Relaxed structures: amorphous Al41Sr32Si27 oxide

A learned potential made each cell by melting and quenching, and DFT then relaxed it at 0 K.

A cell of the glass, with its volume free (Al16O59Si11Sr13), relaxed in r2SCAN+rVV10:
99
Lattice="11.1342 0 0 0 11.1342 0 0 0 11.1342" pbc="T T T"
O 1.268 2.431 0.074
O 6.363 6.589 0.319
Si 1.97 1.061 0.515
O 5.426 0.032 0.63
Sr 10.121 3.376 0.613
O 0.98 10.935 0.835
Al 10.349 10.819 1.025
O 9.484 1.167 1.333
O 11.017 7.126 1.254
O 7.176 9.124 1.307
Sr 2.184 8.786 1.537
Si 6.297 5.947 1.801
O 2.826 1.377 1.891
Sr 5.345 2.231 1.862
O 5.14 4.812 1.884
Al 5.858 10.101 1.943
O 7.79 5.353 2.138
O 2.297 4.349 2.241
O 4.433 9.281 2.568
O 10.231 9.919 2.606
Al 2.425 2.731 2.921
O 3.215 6.693 2.861
O 6.068 7.067 2.967
O 6.465 0.206 3.087
O 9.492 3.68 3.091
Al 3.828 4.952 3.165
Sr 8.384 8.157 3.169
Sr 0.733 6.142 3.319
Al 4.488 7.724 3.405
Si 8.528 4.869 3.569
O 3.971 3.096 3.666
O 1.241 8.67 3.747
Sr 9.794 1.475 3.901
O 1.056 2.515 3.976
Si 11.071 9.574 3.973
O 9.385 6.138 4.127
O 7.343 4.518 4.656
O 4.566 5.395 4.748
Si 6.372 11.089 4.692
O 0.315 10.892 4.845
O 6.739 9.472 4.859
O 4.421 8.174 5.129
O 9.983 8.899 5.056
O 4.964 0.329 5.348
O 1.286 4.935 5.262
O 7.596 0.793 5.383
Si 1.09 3.362 5.369
Sr 2.78 10.185 5.414
Al 6.124 5.468 5.545
O 6.814 7.096 5.811
Si 5.882 8.424 5.812
Sr 4.989 2.745 5.905
O 10.967 2.806 6.24
O 2.482 2.895 6.197
Sr 9.245 6.718 6.535
Al 10.639 9.915 6.463
Sr 3.116 5.889 6.812
O 9.901 0.364 6.899
O 1.121 9.378 6.909
Al 8.185 0.822 7.041
O 5.654 4.825 7.095
O 5.573 9.024 7.242
Al 10.917 1.63 7.565
O 7.932 2.473 7.568
O 0.328 6.46 7.574
Si 2.249 2.673 7.816
O 10.011 8.864 7.831
O 1.426 1.309 7.991
Al 0.745 8.112 8.078
O 9.496 4.63 8.155
O 7.631 10.871 8.249
O 3.761 2.58 8.329
O 1.543 4.034 8.394
O 2.469 7.763 8.441
Al 0.062 5.035 8.531
Al 6.148 10.055 8.458
Si 8.846 3.219 8.696
O 5.028 0.178 9.034
O 10.118 2.233 8.995
Sr 6.1 4.835 9.494
O 4.111 6.165 9.613
Al 9.615 8.866 9.569
Al 4.279 1.633 9.695
Si 3.179 7.442 9.845
O 8.335 7.777 9.899
O 0.092 8.046 9.852
O 6.012 9.244 9.998
O 8.076 3.341 10.113
O 0.052 5.357 10.297
Al 4.536 10.296 10.498
O 3.115 0.537 10.561
Sr 7.802 0.681 10.631
O 3.555 8.84 10.607
O 4.909 2.875 10.706
O 9.621 10.194 10.692
Si 0.387 6.829 10.922
Sr 2.804 4.396 10.979
O 2.054 6.854 10.966
Al 7.023 8.159 10.954

A cell of the glass, with its volume free (Al16O59Si11Sr13), relaxed in r2SCAN+rVV10:
99
Lattice="11.2417 0 0 0 11.2417 0 0 0 11.2417" pbc="T T T"
O 6.762 0.786 0.066
O 4.498 7.273 0.135
Al 8.824 7.355 0.418
O 10.592 7.714 0.665
O 9.255 1.437 0.842
Si 7.718 1.919 0.762
O 9.161 5.626 0.966
Al 0.586 8.852 1.015
O 2.042 7.851 1.075
Sr 4.799 0.938 1.372
O 1.928 0.856 1.509
O 7.903 8.447 1.528
O 5.713 9.791 1.87
Sr 2.699 3.622 1.956
O 7.115 2.189 2.271
Sr 4.192 7.967 2.421
Sr 10.856 5.774 2.547
O 0.105 9.81 2.534
Si 7.107 9.378 2.616
Sr 9.776 0.645 3.034
O 0.38 3.49 3.09
Al 2.066 0.562 3.225
O 4.927 3.796 3.21
O 7.886 10.625 3.212
O 3.538 1.401 3.538
Al 6.412 2.994 3.622
O 2.881 5.65 3.577
O 0.952 7.641 3.677
Si 0.741 9.217 3.885
O 6.649 8.594 4.017
O 2.21 10.106 3.95
O 5.417 6.405 4.128
O 0.808 1.177 4.207
Al 4.378 5.021 4.312
Si 0.244 2.703 4.495
Al 2.176 6.84 4.643
O 7.444 3.896 4.75
O 3.352 8.129 4.93
O 6.003 1.842 4.954
O 10.224 5.352 4.95
Si 6.389 7.322 5.006
Al 4.343 1.216 5.082
O 10.005 2.284 5.096
O 4.492 10.663 5.128
O 0.13 9.425 5.334
Al 8.567 5.119 5.419
O 7.746 6.625 5.43
Si 3.218 9.694 5.37
Sr 7.048 10.713 5.544
O 1.001 3.484 5.715
O 9.376 10.868 5.848
O 4.191 4.688 6.009
Al 0.316 5.082 6.069
O 1.565 6.277 6.144
Al 7.118 2.935 6.295
O 5.589 7.931 6.348
O 3.609 1.876 6.507
Al 9.673 1.345 6.614
Si 10.651 10.175 6.578
O 2.492 9.902 6.745
O 7.929 1.495 6.836
O 8.459 4.242 6.988
O 11.165 0.338 7.25
Al 4.265 3.37 7.154
O 5.92 3.126 7.543
O 7.686 8.816 7.463
Sr 3.582 6.431 7.598
O 10.917 5.014 7.697
Si 6.119 8.666 7.743
Sr 1.52 2.049 7.768
O 10.414 9.111 7.799
O 10.096 2.509 8.097
Si 9.64 4.081 8.133
O 5.496 10.122 8.108
O 3.175 3.726 8.581
Al 8.863 9.26 8.674
Sr 6.592 1.226 8.912
O 5.604 7.701 8.941
Sr 3.104 9.706 8.978
Sr 11.041 6.992 9.273
O 8.417 10.81 9.285
O 2.245 7.454 9.424
O 9.26 4.72 9.551
O 4.853 5.151 9.641
O 1.521 1.165 10.039
O 8.86 8.153 10.018
Sr 10.331 0.74 10.06
Si 3.667 4.139 10.139
Al 5.641 6.534 10.286
Sr 6.681 9.632 10.83
O 7.216 6.298 10.897
Al 8.22 4.831 10.97
O 2.588 5.122 10.993
Al 2.789 6.931 11.008
O 3.493 10.86 11.04
O 4.007 2.936 11.142
O 7.538 3.247 11.086
Si 1.986 0.193 11.235
O 0.857 10.21 11.154

A cell of the glass, with its volume free (Al18O62Si11Sr13), relaxed in r2SCAN+rVV10:
104
Lattice="11.374 0 0 0 11.374 0 0 0 11.374" pbc="T T T"
O 3.27 8.297 0.148
O 9.316 5.332 0.338
O 9.753 1.754 0.363
O 6.366 5.182 0.438
Sr 5.646 8.911 0.489
O 3.914 1.859 0.643
O 7.845 7.746 0.592
Al 2.056 9.347 0.746
O 2.877 5.491 0.911
Al 7.797 6.039 0.956
Sr 10.653 7.343 1.079
O 9.614 9.792 1.291
Sr 0.09 0.377 1.408
Sr 7.64 0.854 1.416
O 2.346 10.888 1.364
Sr 4.62 3.984 1.739
Al 3.586 0.591 1.794
O 0.817 2.734 2.058
O 1.405 8.345 2.099
O 4.968 10.906 2.1
Sr 9.897 3.706 2.333
O 7.243 3.188 2.559
O 8.149 5.689 2.694
O 5.248 8.254 2.876
Al 9.783 9.919 3.035
O 9.453 0.357 3.212
O 2.842 1.317 3.229
Si 1.854 2.629 3.318
O 11.212 5.734 3.347
Sr 2.36 6.126 3.258
O 9.857 8.014 3.318
Si 7.189 4.559 3.408
Al 4.58 9.782 3.419
O 2.8 3.89 3.481
O 5.734 5.313 3.455
O 0.172 10.188 3.518
Si 1.342 9.086 3.57
Al 5.645 6.981 4.006
O 2.831 9.617 3.973
Si 10.801 6.981 4.268
O 8.534 9.751 4.404
O 0.837 7.839 4.571
Al 8.534 8.02 4.637
O 0.951 2.241 4.697
O 5.289 10.497 4.845
Al 8.857 0.086 4.871
O 7.706 4.24 4.914
O 4.137 6.895 4.907
O 7.332 1.068 4.963
O 6.96 7.47 5.063
O 9.69 2.449 5.297
O 9.713 6.947 5.488
Sr 2.764 0.314 5.555
Si 5.98 0.353 5.728
Al 7.931 2.657 5.67
Si 11.202 2.722 5.799
O 4.863 1.482 5.907
O 0.093 4.234 6.243
Si 3.959 6.259 6.389
O 9.561 11.266 6.422
O 2.876 5.056 6.458
Sr 5.524 8.859 6.807
O 5.376 5.878 7.03
O 6.609 10.951 6.987
O 0.167 1.759 7.143
Sr 7.957 5.463 7.13
O 3.266 7.598 7.128
O 7.259 2.85 7.226
Al 1.326 4.827 7.31
Sr 4.767 3.377 7.43
O 3.84 10.389 7.428
Al 10.483 0.385 7.724
O 2.771 1.311 8.001
O 0.97 6.422 7.952
Si 2.287 7.297 8.382
O 0.341 10.806 8.447
Al 1.306 2.056 8.54
Si 3.592 0.027 8.615
O 1.685 3.729 8.601
O 9.865 6.051 8.805
Sr 7.316 0.71 8.939
O 1.325 8.52 8.912
O 9.657 1.131 9.091
O 4.849 0.669 9.436
O 7.675 4.594 9.442
Al 11.075 7.168 9.391
O 3.205 6.569 9.465
Si 1.175 10.031 9.556
O 2.651 10.692 9.744
O 4.798 3.59 9.9
O 10.408 3.588 9.953
Al 9.292 4.926 9.985
O 0.616 1.65 10.147
O 9.983 8.345 10.205
Si 10.355 2.014 10.267
Al 6.443 4.023 10.49
Al 4.906 1.978 10.605
O 0.812 6.554 10.742
O 7.484 10.298 10.811
O 6.62 2.254 10.994
Sr 1.42 3.952 11.077
Al 2.608 6.727 11.104
O 0.696 9.785 11.072
Al 8.747 9.145 11.213

A cell of the glass, with its volume free (Al16O59Si11Sr13), relaxed in r2SCAN+rVV10:
99
Lattice="11.1528 0 0 0 11.1528 0 0 0 11.1528" pbc="T T T"
O 8.379 8.634 0.108
O 6.194 3.713 0.151
O 10.581 1.981 0.658
O 2.153 2.486 0.8
O 3.547 6.34 0.8
O 7.881 0.966 1.098
O 6.193 7.565 1.06
Si 1.949 6.669 1.21
O 10.702 9.699 1.201
Si 9.322 8.898 1.439
Sr 6.163 10.102 1.783
Al 6.229 3.777 1.882
Al 4.921 6.702 1.883
O 9.482 7.368 1.933
O 1.986 8.128 1.881
O 1.402 5.533 2.183
O 5.134 2.482 2.415
Sr 3.008 3.834 2.514
O 5.471 5.198 2.582
O 8.513 9.674 2.62
Sr 0.718 0.57 2.671
Al 8.035 1.544 2.706
O 7.693 3.307 2.835
O 4.415 7.711 3.23
O 4.186 0.291 3.333
O 6.727 0.684 3.548
O 9.352 5.435 3.492
Si 9.27 7.042 3.522
Al 2.749 8.193 3.451
O 9.386 0.996 3.614
Si 5.284 1.461 3.698
O 1.1 2.699 4.004
O 2.17 9.782 4.001
Al 9.204 10.435 4.072
Al 8.338 4.238 4.229
O 7.864 7.416 4.251
O 10.478 7.758 4.31
Sr 0.451 5.19 4.475
O 10.887 10.38 4.506
O 1.87 7.375 4.744
Al 3.293 10.908 4.754
Al 0.634 8.906 4.871
Sr 5.375 6.139 5.032
O 3.171 3.883 5.086
O 5.218 1.978 5.202
Si 2.089 2.692 5.309
O 9.502 3.607 5.357
O 2.471 1.106 5.492
O 7.192 4.599 5.559
O 8.373 9.973 5.56
Sr 10.506 1.542 5.788
Al 7.927 8.258 5.805
O 4.271 10.153 5.951
O 6.284 8.114 6.305
Sr 6.517 0.278 6.393
O 1.047 8.989 6.597
O 1.259 3.064 6.69
O 0.403 6.301 6.664
O 3.698 7.303 6.695
Al 1.883 7.389 6.652
Al 8.382 3.962 6.755
Al 4.741 8.698 6.775
O 9.133 7.605 6.941
O 8.277 2.127 7.199
Sr 4.463 3.259 7.29
Si 10.159 6.456 7.452
O 9.494 5.005 7.668
O 0.333 0.703 7.85
Sr 9.704 10.009 8.002
Sr 2.326 10.499 8.057
Al 1.299 2.128 8.218
O 4.642 9.369 8.435
O 7.212 10.287 8.426
O 7.338 4.018 8.485
O 1.939 7.29 8.526
O 2.979 1.748 8.586
O 6.03 1.754 8.621
Si 7.506 2.368 8.636
O 10.509 6.848 9.049
O 4.905 4.931 9.083
Si 6.007 9.742 9.327
Sr 4.067 6.999 9.491
Si 0.757 7.51 9.572
O 0.647 2.9 9.698
O 6.368 8.143 9.716
O 0.554 9.107 9.696
O 8.536 2.326 9.877
Al 6.414 4.716 9.876
Sr 9.838 4.52 10.114
O 9.696 10.973 10.196
O 7.577 5.991 10.502
Sr 4.47 1.718 10.574
O 5.503 10.542 10.644
Al 0.021 10.337 10.793
O 1.271 0.389 10.859
O 1.098 6.725 10.949
Si 7.216 7.512 10.944
Al 9.11 1.188 11.061
Si 0.916 2.002 11.054

A cell of the glass, with its volume free (Al16O59Si11Sr13), relaxed in r2SCAN+rVV10:
99
Lattice="11.2469 0 0 0 11.2469 0 0 0 11.2469" pbc="T T T"
O 3.61 10.288 0.094
Si 3.048 6.345 0.199
O 6.619 8.42 0.253
O 3.12 1.979 0.438
O 9.439 4.274 0.492
Al 4.196 0.562 0.646
Sr 4.948 3.79 0.68
O 4.564 6.648 0.834
O 7.33 5.714 0.921
Al 6.22 7.015 1.186
O 7.452 0.427 1.344
Sr 9.776 2.027 1.283
O 2.027 6.95 1.278
O 0.759 3.05 1.394
O 10.171 7.492 1.492
Si 2.08 2.215 1.721
O 1.697 0.639 1.968
Al 0.602 7.573 2.073
Sr 8.351 9.411 2.132
O 4.843 0.15 2.22
O 1.158 9.233 2.208
Sr 3.63 8.833 2.419
O 6.135 2.769 2.501
O 10.146 11.171 2.488
Al 6.282 1.009 2.655
Al 0.633 10.788 2.702
Sr 9.572 5.296 2.78
O 6.315 7.79 2.781
O 3.032 2.866 2.868
O 0.363 6.441 3.412
Al 6.81 3.712 3.791
O 6.546 5.405 3.772
O 8.472 3.202 4.01
O 7.116 0.602 4.098
Si 6.825 6.957 4.119
O 2.88 6.894 4.151
O 8.472 7.117 4.174
Al 9.918 11.176 4.257
O 0.468 10.976 4.411
Al 2.785 3.385 4.49
Si 1.511 6.123 4.513
O 8.827 9.84 4.516
O 1.423 4.472 4.597
Al 7.867 1.777 5.15
Al 9.365 8.295 5.147
O 11.064 8.336 5.077
O 9.668 1.295 5.329
O 4.09 4.303 5.266
O 6.375 2.982 5.414
O 6.164 7.569 5.441
O 2.415 2.101 5.642
Al 0.667 9.724 5.6
O 2.322 9.522 6.009
O 1.337 6.439 6.158
Si 5.177 3.716 6.294
Sr 4.015 6.843 6.263
Sr 0.054 3.207 6.401
Sr 6.733 9.834 6.451
O 10.776 10.523 6.729
O 7.704 0.937 6.79
O 8.794 8.413 6.817
Al 9.474 0.594 7.026
O 10.215 5.486 7.019
Si 2.926 1.916 7.184
O 5.853 4.815 7.238
O 4.5 2.524 7.25
Si 0.22 6.415 7.369
O 4.51 9.313 7.382
Si 3.025 9.961 7.386
O 3.075 0.336 7.603
Al 9.999 9.284 7.749
Sr 7.886 6.249 7.876
O 11.199 7.989 7.923
O 9.926 1.954 8.07
O 1.879 2.691 8.11
Sr 6.875 2.6 8.508
O 9.301 10.696 8.605
O 1.085 6.013 8.701
O 2.219 9.3 8.667
O 7.027 8.323 8.898
Al 1.418 7.731 9.272
Al 9.721 0.954 9.514
O 7.439 4.5 9.808
Sr 4.631 8.88 9.792
O 2.952 7.246 10.09
Sr 1.046 3.626 10.211
O 9.126 6.453 10.239
Si 7.482 9.037 10.244
O 6.789 10.54 10.174
O 8.203 1.479 10.315
O 0.349 8.308 10.522
O 10.984 1.099 10.634
O 8.983 9.147 10.819
Sr 1.315 10.568 10.812
Si 7.017 0.645 11.048
O 5.59 1.422 10.964
Si 8.353 5.169 10.958
Al 10.043 7.742 11.012
O 2.939 4.79 11.143

A cell of the glass, with its volume free (Al18O62Si11Sr13), relaxed in r2SCAN+rVV10:
104
Lattice="11.3493 0 0 0 11.3493 0 0 0 11.3493" pbc="T T T"
Si 6.974 7.907 0.161
O 1.299 9.825 0.2
O 6.314 2.74 0.329
O 8.277 8.87 0.293
Al 2.567 1.369 0.742
O 8.822 3.651 0.742
O 3.989 7.228 0.839
O 10.827 7.916 0.877
O 3.85 0.18 1.072
O 2.776 3.073 1.228
O 10.156 10.671 1.258
Si 1.72 4.296 1.421
Si 7.449 3.061 1.474
Al 9.584 9.026 1.477
O 5.653 9.876 1.587
Al 0.534 10.656 1.592
O 1.179 0.897 1.677
O 6.643 7.351 1.659
Sr 4.836 5.213 1.942
Sr 8.709 5.88 2.003
Sr 2.025 7.808 2.028
O 0.337 3.792 2.146
Sr 10.209 1.77 2.205
O 7.798 1.697 2.289
O 2.323 5.408 2.416
O 6.96 4.263 2.475
Al 4.363 10.681 2.5
Al 5.605 8.39 2.746
O 9.162 8.464 3.095
O 0.744 9.765 3.141
O 3.885 9.142 3.185
O 10.617 5.913 3.398
Si 11.09 4.41 3.611
O 4.697 0.358 3.889
O 5.128 7.11 3.92
O 6.742 9.294 3.869
O 10.034 3.342 4.127
Sr 7.08 0.614 4.196
O 11.237 0.686 4.241
O 4.014 4.434 4.214
Al 2.625 5.513 4.38
O 2.336 7.275 4.36
Si 8.219 8.898 4.356
Sr 2.704 2.428 4.452
Si 0.785 10.737 4.505
O 1.078 4.431 4.586
O 2.343 11.28 4.595
Al 3.88 8.072 4.882
Sr 11.289 7.65 4.965
O 8.783 10.273 5.054
Si 3.848 11.173 5.24
Sr 5.86 5.451 5.479
O 8.363 7.712 5.488
O 4.231 9.694 5.714
O 0.49 9.891 5.842
Sr 10.531 1.927 6.143
O 2.482 5.475 6.225
O 4.019 0.987 6.308
Al 1.109 4.502 6.477
O 4.152 7.311 6.535
O 8.019 0.96 6.628
O 1.298 2.818 6.73
Al 8.755 10.688 6.755
O 11.081 5.455 6.915
O 6.551 3.028 7.118
Al 8.05 7.783 7.243
O 0.149 7.961 7.445
O 4.544 4.596 7.482
Al 3.481 6.037 7.595
O 10.206 11.006 7.624
Si 7.878 2.217 7.69
O 9.156 3.164 7.717
O 6.575 7.032 7.697
O 7.828 9.5 7.665
Al 0.197 9.781 7.813
Sr 5.101 9.119 7.9
Si 10.766 6.634 7.978
O 9.177 6.798 8.124
Sr 2.751 1.685 8.197
Si 5.557 3.662 8.27
O 1.711 10.488 8.447
O 2.221 5.393 8.764
O 7.637 1.741 9.236
O 4.936 2.476 9.18
O 6.479 4.613 9.205
Al 6.148 6.337 9.228
O 4.405 6.846 9.226
O 11.163 6.097 9.524
O 10.834 9.31 9.534
Sr 8.893 4.523 9.764
Sr 8.771 10.623 9.92
Si 1.384 5.9 10.009
Al 2.147 10.589 10.128
Al 6.163 1.734 10.265
O 3.65 9.619 10.304
O 6.021 0.023 10.373
O 2.292 0.956 10.426
O 1.808 7.442 10.465
O 7.283 6.584 10.597
Al 3.826 7.823 10.608
O 5.815 8.654 10.636
Al 0.295 8.5 10.799
O 1.35 4.923 11.302
Al 5.073 10.289 11.3
